Relaxed crystal structures

La4CoIn (F-43m), relaxed in r2SCAN+rVV10:
{"group": "F-43m", "cell": {"a": 14.016}, "sites": [["La", "24g", 0.5577, 0.25, 0.25], ["La", "24f", 0.1902, 0, 0], ["La", "16e", 0.3461, 0.3461, 0.3461], ["Co", "16e", 0.1388, 0.1388, 0.1388], ["In", "16e", 0.5793, 0.5793, 0.5793]]}

La4CoIn (C2/m), relaxed in LDA:
{"group": "C2/m", "cell": {"a": 16.874, "b": 7, "c": 5.864, "beta": 109.6}, "sites": [["La", "4g", 0, 0.2386, 0], ["La", "4i", 0.3036, 0, 0.7952], ["La", "8j", 0.1209, 0.2394, 0.6197], ["Co", "4i", 0.4663, 0, 0.6504], ["In", "4i", 0.192, 0, 0.1949]]}

La4CoIn (F-43m), relaxed in LDA:
{"group": "F-43m", "cell": {"a": 13.67}, "sites": [["La", "24g", 0.5576, 0.25, 0.25], ["La", "24f", 0.1918, 0, 0], ["La", "16e", 0.3457, 0.3457, 0.3457], ["Co", "16e", 0.1389, 0.1389, 0.1389], ["In", "16e", 0.5793, 0.5793, 0.5793]]}

MgPtIn4 (I4/mcm), relaxed in r2SCAN+rVV10:
{"group": "I4/mcm", "cell": {"a": 6.913, "c": 10.925}, "sites": [["Mg", "4c", 0, 0, 0], ["Pt", "4a", 0, 0, 0.25], ["In", "16l", 0.1539, 0.6539, 0.14]]}

CdIn2SiAs4 (I-4), relaxed in r2SCAN+rVV10:
{"group": "I-4", "cell": {"a": 5.91, "c": 11.844}, "sites": [["In", "2a", 0, 0, 0], ["Si", "2b", 0, 0, 0.5], ["In", "2c", 0, 0.5, 0.25], ["Cd", "2d", 0, 0.5, 0.75], ["As", "8g", 0.2288, 0.2276, 0.3818]]}
